Relaxed crystal structures

Ga2GeI8 (C2/m), relaxed in rev-vdW-DF2:
{"group": "C2/m", "cell": {"a": 14.657, "b": 8.683, "c": 6.892, "beta": 91.86}, "sites": [["Ga", "4i", 0.1753, 0, 0.6185], ["Ge", "2a", 0, 0, 0], ["I", "4i", 0.1781, 0, 0.2418], ["I", "4i", 0.3401, 0, 0.7453], ["I", "8j", 0.0849, 0.2382, 0.7482]]}

GeI2 (P-3m1), relaxed in rev-vdW-DF2:
{"group": "P-3m1", "cell": {"a": 4.24, "c": 6.878}, "sites": [["Ge", "1a", 0, 0, 0], ["I", "2d", "1/3", "2/3", 0.2568]]}

GeBr2 (Pnnm), relaxed in optB86b-vdW:
{"group": "Pnnm", "cell": {"a": 6.402, "b": 6.821, "c": 4.038}, "sites": [["Ge", "2a", 0, 0, 0], ["Br", "4g", 0.2465, 0.3433, 0]]}

GeCl2 (Pnnm), relaxed in rev-vdW-DF2:
{"group": "Pnnm", "cell": {"a": 6.081, "b": 6.441, "c": 3.927}, "sites": [["Ge", "2a", 0, 0, 0], ["Cl", "4g", 0.2529, 0.3409, 0]]}

Al2GeI8 (C2/m), relaxed in optB86b-vdW:
{"group": "C2/m", "cell": {"a": 14.667, "b": 8.665, "c": 6.89, "beta": 92.51}, "sites": [["Al", "4i", 0.1751, 0, 0.6216], ["Ge", "2a", 0, 0, 0], ["I", "4i", 0.1771, 0, 0.2479], ["I", "4i", 0.3393, 0, 0.7447], ["I", "8j", 0.0863, 0.2362, 0.7479]]}

GeBr2 (Pbcn), relaxed in optB86b-vdW:
{"group": "Pbcn", "cell": {"a": 6.56, "b": 8.067, "c": 6.961}, "sites": [["Ge", "4c", 0, 0.1143, 0.25], ["Br", "8d", 0.2584, 0.3971, 0.4159]]}

GeCl2 (Pbcn), relaxed in rev-vdW-DF2:
{"group": "Pbcn", "cell": {"a": 6.449, "b": 7.827, "c": 6.616}, "sites": [["Ge", "4c", 0, 0.1196, 0.25], ["Cl", "8d", 0.272, 0.4106, 0.4112]]}

GeCl2 (P41212), relaxed in optB86b-vdW:
{"group": "P4_12_12", "cell": {"a": 5.424, "c": 11.26}, "sites": [["Ge", "4a", 0.2407, 0.2407, 0], ["Cl", "8b", 0.2751, 0.1888, 0.238]]}

GeCl2 (P41212), relaxed in rev-vdW-DF2:
{"group": "P4_12_12", "cell": {"a": 5.451, "c": 11.479}, "sites": [["Ge", "4a", 0.234, 0.234, 0], ["Cl", "8b", 0.2814, 0.178, 0.2335]]}

GeCl2 (C2/c), relaxed in rev-vdW-DF2:
{"group": "C2/c", "cell": {"a": 7.779, "b": 7.998, "c": 6.542, "beta": 124.22}, "sites": [["Ge", "4e", 0, 0.8913, 0.25], ["Cl", "8f", 0.2281, 0.9081, 0.7495]]}

GeCl2 (P4122), relaxed in rev-vdW-DF2:
{"group": "P4_122", "cell": {"a": 5.587, "c": 10.688}, "sites": [["Ge", "4c", 0.2293, 0.2293, 0.375], ["Cl", "8d", 0.2445, 0.8018, 0.3781]]}

GeCl2 (P21/c), relaxed in rev-vdW-DF2:
{"group": "P2_1/n", "cell": {"a": 5.633, "b": 5.496, "c": 10.78, "beta": 96.04}, "sites": [["Ge", "4e", 0.2719, -0.0694, 0.114], ["Cl", "4e", 0.687, 0.9294, 0.1363], ["Cl", "4e", 0.2267, 0.3727, 0.146]]}

GeCl2 (P21/c), relaxed in optB86b-vdW:
{"group": "P2_1/n", "cell": {"a": 5.611, "b": 5.477, "c": 10.669, "beta": 96.66}, "sites": [["Ge", "4e", 0.2684, 0.9344, 0.1121], ["Cl", "4e", 0.6853, 0.9278, 0.1379], ["Cl", "4e", 0.2281, 0.3772, 0.1448]]}
